Relaxed structures: Immm Nb3B4(101) on Pm-3m LaPb3(110)

3 cells of Nb3B4(101) on 2 of LaPb3(110), with [13-1] along [1-11]; the film is strained by −0.5% and −3.5% in the plane and +0.9% along its normal. The learned potential PET-MAD placed the film on the substrate, for up to three pairs of terminations. DFT then relaxed up to 6 Å on each side of the interface, with the rest of the substrate held and the rest of the film rigid, and the same atoms of each slab alone.

The interface (48 B, 8 La, 36 Nb and 24 Pb atoms), relaxed in r2SCAN+rVV10:
116
Lattice="4.921 6.9593 0 -4.921 6.9593 0 0 0 40.32" pbc="T T F"
Pb -2.459 5.309 7.446
Pb 2.462 5.309 7.446
Pb -2.462 8.609 7.432
Pb 2.459 8.609 7.432
Pb 0 0.004 8.868
Pb 0 6.963 8.868
La -0.001 3.485 9.209
La -0.001 10.445 9.209
Pb -2.458 5.241 10.826
Pb 2.463 5.241 10.826
Pb -2.456 8.685 10.822
Pb 2.465 8.685 10.822
La 0 0 12.576
Pb 0 3.48 12.576
La 0 6.959 12.576
Pb 0 10.439 12.576
Pb -2.461 5.22 14.315
Pb 2.461 5.22 14.315
Pb -2.461 8.699 14.315
Pb 2.461 8.699 14.315
La 0.045 3.431 15.911
La -0.046 10.39 15.908
Pb 0.007 6.925 16.058
Pb -0.015 13.886 16.059
Pb -2.466 5.326 17.485
Pb 2.454 7.8 17.919
Pb -2.46 8.713 17.919
Pb -0.683 3.243 19.087
Pb 0.665 10.204 19.087
Pb 2.45 4.45 19.449
La -0.34 6.549 19.788
La -4.597 6.551 19.788
Nb 0.846 2.326 21.337
Nb 2.45 9.202 21.321
Nb -0.867 9.284 21.336
B -2.471 7.709 21.714
B 0.809 7.728 21.838
B 4.09 7.728 21.838
B -2.471 6.05 22.075
B 0.804 6.077 22.201
B 4.096 6.078 22.2
Nb -0.843 4.419 22.401
Nb 2.45 4.464 22.437
Nb 0.821 11.378 22.4
B -0.817 2.046 23.022
B -2.471 8.995 23.016
B 0.795 9.005 23.022
Nb -4.096 7.214 23.437
Nb -0.847 7.214 23.437
Nb 2.45 7.225 23.465
B -2.471 5.43 23.801
B 0.791 5.442 23.847
B -0.812 12.401 23.846
Nb 0.812 3.066 24.388
Nb -0.833 10.025 24.388
Nb 2.45 10.023 24.373
B -0.821 1.456 24.797
B -2.471 8.414 24.787
B 0.799 8.416 24.797
B -2.471 6.702 25.176
B 0.801 6.708 25.189
B 4.098 6.708 25.189
Nb -0.837 5.102 25.553
Nb 2.45 5.108 25.552
Nb 0.815 12.061 25.553
B -0.83 2.702 26.111
B -2.471 9.662 26.111
B 0.808 9.661 26.111
Nb -4.107 7.899 26.524
Nb -0.836 7.899 26.524
Nb 2.449 7.9 26.53
B -2.471 6.126 26.935
B 0.809 6.126 26.935
B 4.09 6.126 26.935
Nb -2.471 3.727 27.503
Nb 0.81 3.727 27.503
Nb -0.831 10.687 27.503
B -0.831 2.124 27.867
B -2.472 9.083 27.867
B 0.809 9.083 27.867
B -2.472 7.375 28.266
B 0.808 7.375 28.266
B 4.089 7.375 28.266
Nb -0.831 5.79 28.644
Nb 2.45 5.79 28.644
Nb 0.809 12.749 28.644
B -0.832 3.376 29.175
B -2.472 10.336 29.175
B 0.808 10.336 29.175
Nb 0.809 1.588 29.619
Nb -0.831 8.547 29.619
Nb 2.449 8.547 29.619
B -2.471 6.786 30.054
B 0.81 6.786 30.054
B 4.09 6.786 30.054
Nb -2.472 4.417 30.57
Nb 0.809 4.417 30.57
Nb -0.831 11.376 30.57
B -0.832 2.805 30.906
B -2.472 9.764 30.906
B 0.808 9.764 30.906
B -2.473 8.069 31.295
B 0.808 8.069 31.295
B 4.089 8.069 31.295
Nb -4.112 6.426 31.888
Nb -0.832 6.426 31.888
Nb 2.449 6.426 31.888
B -0.833 4.008 32.154
B 2.448 4.008 32.154
B 0.808 10.967 32.154
Nb 0.806 2.331 32.626
Nb -0.835 9.29 32.626
Nb 2.446 9.29 32.626
B -2.471 7.648 32.952
B 0.809 7.648 32.952
B 4.09 7.648 32.952

The strained slab of Immm Nb3B4(101) alone (48 B and 36 Nb atoms), relaxed in r2SCAN+rVV10:
84
Lattice="4.921 6.9593 0 -4.921 6.9593 0 0 0 25.6" pbc="T T F"
Nb 0.807 2.26 7.015
Nb -0.833 9.219 7.014
Nb 2.448 9.219 7.014
B -2.473 7.709 7.417
B 0.807 7.709 7.417
B 4.088 7.708 7.417
B -2.473 6.045 7.808
B 0.807 6.045 7.808
B 4.088 6.045 7.808
Nb -0.833 4.414 8.067
Nb 2.448 4.414 8.067
Nb 0.807 11.374 8.067
B -0.833 2.021 8.661
B -2.473 8.981 8.661
B 0.807 8.981 8.661
Nb -4.114 7.186 9.079
Nb -0.833 7.186 9.079
Nb 2.448 7.186 9.079
B -2.473 5.42 9.478
B 0.807 5.42 9.478
B -0.833 12.379 9.478
Nb 0.807 3.026 10.033
Nb -0.833 9.985 10.033
Nb 2.448 9.985 10.033
B -0.833 1.422 10.431
B -2.473 8.381 10.431
B 0.807 8.381 10.431
B -2.473 6.672 10.831
B 0.807 6.672 10.831
B 4.088 6.672 10.831
Nb -0.833 5.07 11.181
Nb 2.448 5.07 11.181
Nb 0.807 12.03 11.181
B -0.833 2.665 11.755
B -2.473 9.624 11.755
B 0.807 9.624 11.755
Nb -4.114 7.865 12.176
Nb -0.833 7.865 12.176
Nb 2.447 7.865 12.176
B -2.473 6.089 12.576
B 0.807 6.089 12.576
B 4.088 6.089 12.576
Nb -2.473 3.691 13.144
Nb 0.808 3.691 13.144
Nb -0.833 10.65 13.144
B -0.833 2.087 13.509
B -2.474 9.046 13.509
B 0.807 9.046 13.509
B -2.474 7.338 13.907
B 0.806 7.338 13.907
B 4.087 7.338 13.907
Nb -0.833 5.753 14.286
Nb 2.448 5.753 14.286
Nb 0.807 12.712 14.286
B -0.834 3.34 14.817
B -2.474 10.299 14.817
B 0.806 10.299 14.817
Nb 0.807 1.551 15.261
Nb -0.833 8.51 15.261
Nb 2.447 8.51 15.261
B -2.473 6.749 15.695
B 0.808 6.749 15.695
B 4.088 6.749 15.695
Nb -2.474 4.38 16.211
Nb 0.807 4.38 16.211
Nb -0.833 11.339 16.211
B -0.834 2.768 16.547
B -2.474 9.727 16.547
B 0.807 9.727 16.547
B -2.475 8.033 16.937
B 0.806 8.033 16.937
B 4.087 8.033 16.937
Nb -4.114 6.389 17.529
Nb -0.834 6.389 17.529
Nb 2.447 6.389 17.529
B -0.835 3.971 17.796
B 2.446 3.971 17.796
B 0.806 10.93 17.796
Nb 0.803 2.294 18.267
Nb -0.837 9.253 18.267
Nb 2.444 9.253 18.267
B -2.473 7.611 18.593
B 0.808 7.611 18.593
B 4.088 7.611 18.593

The interface (48 B, 8 La, 36 Nb and 24 Pb atoms), relaxed in r2SCAN+rVV10:
116
Lattice="4.921 6.9593 0 -4.921 6.9593 0 0 0 40.32" pbc="T T F"
Pb -2.469 8.785 7.119
Pb 2.451 8.785 7.119
Pb -0.008 0.043 8.168
Pb -0.008 7.003 8.168
La -0.004 3.52 8.765
La -0.004 10.479 8.765
Pb -2.463 5.215 10.332
Pb 2.458 5.215 10.332
Pb -2.457 8.536 10.259
Pb 2.464 8.536 10.259
La -0.003 0.023 12.052
Pb 0 3.503 12.092
La -0.002 6.982 12.052
Pb 0 10.462 12.092
Pb -2.461 5.22 13.764
Pb 2.461 5.22 13.764
Pb -2.461 8.699 13.764
Pb 2.461 8.699 13.764
La 0.033 3.464 15.409
La -0.033 10.424 15.408
Pb 0.045 6.984 15.699
Pb 4.88 6.984 15.698
Pb -2.459 5.271 17.021
Pb 2.461 5.389 17.156
Pb -2.456 8.491 17.227
Pb 2.467 8.671 17.614
Pb 0.366 3.329 18.912
Pb -0.345 10.29 18.91
La -4.58 6.942 19.8
La -0.322 6.942 19.798
Pb -2.449 4.505 19.899
Pb 2.471 5.442 20.309
Nb -2.448 9.683 21.544
Nb -0.82 2.778 21.594
Nb 0.843 9.737 21.594
B 0.834 1.259 22.099
B -0.81 8.219 22.099
B 2.473 8.242 22.054
B -4.104 6.575 22.487
B -0.792 6.575 22.487
B 2.473 6.608 22.509
Nb 0.829 4.949 22.713
Nb -2.448 4.975 22.741
Nb -0.804 11.908 22.713
B 0.832 2.555 23.283
B -0.808 9.515 23.283
B 2.473 9.523 23.317
Nb -2.449 7.734 23.738
Nb 0.837 7.734 23.736
Nb 4.108 7.734 23.736
B 2.473 5.948 24.139
B -4.097 5.955 24.141
B -0.8 5.955 24.141
Nb -0.805 3.576 24.672
Nb 2.473 3.568 24.66
Nb 0.829 10.535 24.672
B 0.83 1.966 25.08
B -0.806 8.925 25.08
B 2.473 8.929 25.085
B -4.09 7.22 25.48
B -0.807 7.22 25.48
B 2.473 7.215 25.485
Nb -2.448 5.615 25.844
Nb 0.834 5.611 25.848
Nb -0.81 12.57 25.848
B 0.836 3.212 26.399
B -0.811 10.172 26.399
B 2.473 10.174 26.402
Nb -0.808 1.45 26.816
Nb -2.448 8.413 26.821
Nb 0.832 8.409 26.816
B -4.088 6.637 27.227
B -0.808 6.637 27.227
B 2.473 6.637 27.227
Nb -0.808 4.238 27.794
Nb 2.473 4.238 27.794
Nb 0.833 11.197 27.794
B 0.832 2.634 28.159
B -0.808 9.594 28.159
B 2.472 9.594 28.159
B -4.089 7.885 28.557
B -0.809 7.885 28.557
B 2.472 7.885 28.557
Nb -2.448 6.3 28.936
Nb 0.832 6.3 28.936
Nb 4.113 6.3 28.936
B -2.449 3.887 29.467
B 0.831 3.887 29.467
B -0.809 10.846 29.467
Nb -0.808 2.098 29.911
Nb -2.449 9.057 29.911
Nb 0.832 9.057 29.911
B -4.088 7.296 30.345
B -0.807 7.296 30.345
B 2.473 7.296 30.345
Nb -0.808 4.927 30.861
Nb 2.472 4.927 30.861
Nb 0.832 11.886 30.861
B 0.832 3.315 31.197
B -0.809 10.274 31.197
B 2.472 10.274 31.197
B 0.831 1.62 31.587
B -0.809 8.58 31.587
B 2.471 8.58 31.587
Nb -2.449 6.937 32.179
Nb 0.832 6.937 32.179
Nb 4.112 6.937 32.179
B -2.45 4.518 32.446
B 0.831 4.518 32.446
B -0.81 11.477 32.446
Nb -0.812 2.841 32.917
Nb -2.452 9.801 32.917
Nb 0.829 9.801 32.917
B 0.832 1.199 33.243
B -0.808 8.158 33.243
B 2.473 8.158 33.243

The interface (48 B, 8 La, 36 Nb and 24 Pb atoms), relaxed in r2SCAN+rVV10:
116
Lattice="4.921 6.9593 0 -4.921 6.9593 0 0 0 40.32" pbc="T T F"
Pb -2.469 8.785 7.181
Pb 2.451 8.785 7.181
Pb -0.008 0.043 8.23
Pb -0.008 7.003 8.23
La -0.004 3.52 8.826
La -0.004 10.479 8.826
Pb -2.457 8.536 10.32
Pb 2.464 8.536 10.32
Pb -2.463 5.215 10.393
Pb 2.458 5.215 10.393
La -0.003 0.023 12.113
La -0.002 6.982 12.113
Pb 0 3.503 12.154
Pb 0 10.462 12.154
Pb -2.461 5.22 13.826
Pb 2.461 5.22 13.826
Pb -2.461 8.699 13.826
Pb 2.461 8.699 13.826
La 0.011 3.466 15.541
La -0.015 10.426 15.541
Pb 0.024 6.967 15.595
Pb 4.891 6.966 15.595
Pb 2.456 5.315 17.117
Pb -2.464 5.107 17.166
Pb -2.468 8.656 17.285
Pb 2.456 8.637 17.411
Pb 0.241 3.249 19.014
Pb -0.259 10.209 19.011
La -4.678 6.76 19.105
La -0.26 6.764 19.105
Pb 2.45 5.329 20.295
Pb -2.474 4.431 20.458
B -4.111 7.712 21.523
B -0.845 7.712 21.523
B 2.442 7.699 21.462
Nb -2.478 9.226 21.589
Nb -0.84 2.256 21.682
Nb 0.806 9.216 21.682
B -0.805 4.676 22.408
B 0.77 11.635 22.407
B 2.443 4.605 22.494
Nb -2.478 6.48 22.669
Nb 0.797 6.463 22.705
Nb 4.09 6.463 22.705
B 0.81 1.32 23.127
B 2.443 8.245 23.12
B -0.845 8.279 23.127
Nb -2.478 3.664 23.666
Nb 0.784 3.657 23.675
Nb -0.818 10.616 23.675
B -0.848 5.275 24.064
B 2.443 5.265 24.089
B 0.814 12.235 24.064
B -4.118 6.977 24.435
B -0.838 6.977 24.435
B 2.443 6.969 24.436
Nb -0.843 1.617 24.815
Nb -2.478 8.578 24.81
Nb 0.808 8.576 24.815
B -0.845 4.035 25.407
B 2.443 4.028 25.412
B 0.81 10.994 25.407
Nb -2.478 5.797 25.804
Nb 0.801 5.79 25.804
Nb 4.085 5.79 25.804
B -4.119 7.561 26.203
B -0.837 7.561 26.203
B 2.443 7.558 26.206
Nb 0.799 3.002 26.781
Nb -0.835 9.961 26.781
Nb 2.443 9.96 26.779
B -0.837 4.61 27.154
B 2.443 4.61 27.154
B 0.803 11.57 27.154
B -4.118 6.319 27.541
B -0.838 6.319 27.541
B 2.443 6.319 27.541
Nb -2.478 7.921 27.917
Nb 0.803 7.921 27.917
Nb 4.083 7.921 27.917
B -0.838 3.365 28.483
B -2.479 10.325 28.483
B 0.802 10.325 28.483
Nb -2.477 5.14 28.888
Nb 0.803 5.14 28.888
Nb -0.837 12.099 28.888
B -4.118 6.907 29.279
B -0.838 6.907 29.279
B 2.443 6.907 29.279
Nb 0.802 2.35 29.878
Nb -0.838 9.309 29.878
Nb 2.443 9.309 29.878
B -0.838 3.954 30.247
B 2.443 3.954 30.247
B 0.802 10.913 30.247
B -0.839 5.654 30.608
B 2.442 5.654 30.608
B 0.802 12.613 30.608
Nb -2.479 7.264 31.027
Nb 0.802 7.264 31.027
Nb 4.083 7.264 31.027
B -0.838 2.688 31.532
B -2.479 9.648 31.532
B 0.802 9.648 31.532
Nb -2.479 4.493 32.023
Nb 0.802 4.493 32.023
Nb -0.838 11.452 32.023
B -4.118 6.255 32.254
B -0.837 6.255 32.254
B 2.443 6.255 32.254
Nb 0.804 1.724 32.947
Nb -0.837 8.683 32.947
Nb 2.444 8.683 32.947
B -0.835 3.186 33.179
B -2.476 10.145 33.179
B 0.805 10.145 33.179

The strained slab of Immm Nb3B4(101) alone (48 B and 36 Nb atoms), relaxed in r2SCAN+rVV10:
84
Lattice="4.921 6.9593 0 -4.921 6.9593 0 0 0 25.6" pbc="T T F"
B -4.121 7.726 6.95
B -0.84 7.726 6.95
B 2.44 7.726 6.95
Nb -0.84 2.245 7.205
Nb -2.48 9.204 7.205
Nb 0.8 9.204 7.205
B -0.84 4.632 7.883
B 2.441 4.632 7.883
B 0.8 11.591 7.883
Nb -2.48 6.43 8.124
Nb 0.8 6.43 8.124
Nb 4.081 6.43 8.124
B 0.8 1.28 8.592
B -0.84 8.24 8.592
B 2.441 8.24 8.592
Nb -2.481 3.653 9.122
Nb 0.8 3.653 9.122
Nb -0.84 10.613 9.122
B -0.84 5.25 9.52
B 2.44 5.25 9.52
B 0.8 12.21 9.52
B -4.121 6.951 9.884
B -0.84 6.951 9.884
B 2.441 6.951 9.884
Nb -0.84 1.6 10.269
Nb -2.481 8.559 10.269
Nb 0.8 8.559 10.269
B -0.84 4.012 10.868
B 2.441 4.012 10.868
B 0.8 10.971 10.868
Nb -2.481 5.771 11.25
Nb 0.8 5.771 11.25
Nb 4.081 5.771 11.25
B -4.121 7.538 11.654
B -0.84 7.538 11.654
B 2.44 7.538 11.654
Nb 0.8 2.985 12.236
Nb -0.84 9.944 12.236
Nb 2.44 9.944 12.236
B -0.84 4.592 12.605
B 2.441 4.592 12.605
B 0.8 11.551 12.605
B -4.121 6.301 12.993
B -0.84 6.301 12.993
B 2.441 6.301 12.993
Nb -2.48 7.903 13.368
Nb 0.8 7.903 13.368
Nb 4.081 7.903 13.368
B -0.841 3.347 13.934
B -2.481 10.306 13.934
B 0.799 10.306 13.934
Nb -2.48 5.122 14.339
Nb 0.801 5.122 14.339
Nb -0.84 12.081 14.339
B -4.121 6.889 14.731
B -0.84 6.889 14.731
B 2.44 6.888 14.731
Nb 0.8 2.331 15.329
Nb -0.84 9.291 15.329
Nb 2.44 9.291 15.329
B -0.841 3.935 15.698
B 2.44 3.935 15.698
B 0.8 10.895 15.698
B -0.841 5.635 16.059
B 2.439 5.635 16.059
B 0.799 12.595 16.059
Nb -2.481 7.246 16.479
Nb 0.799 7.246 16.479
Nb 4.08 7.246 16.479
B -0.841 2.67 16.984
B -2.481 9.629 16.984
B 0.799 9.629 16.984
Nb -2.481 4.475 17.475
Nb 0.799 4.475 17.475
Nb -0.841 11.434 17.475
B -4.121 6.236 17.706
B -0.84 6.236 17.706
B 2.441 6.236 17.706
Nb 0.801 1.705 18.398
Nb -0.839 8.665 18.398
Nb 2.441 8.665 18.398
B -0.838 3.168 18.631
B -2.478 10.127 18.631
B 0.802 10.127 18.631
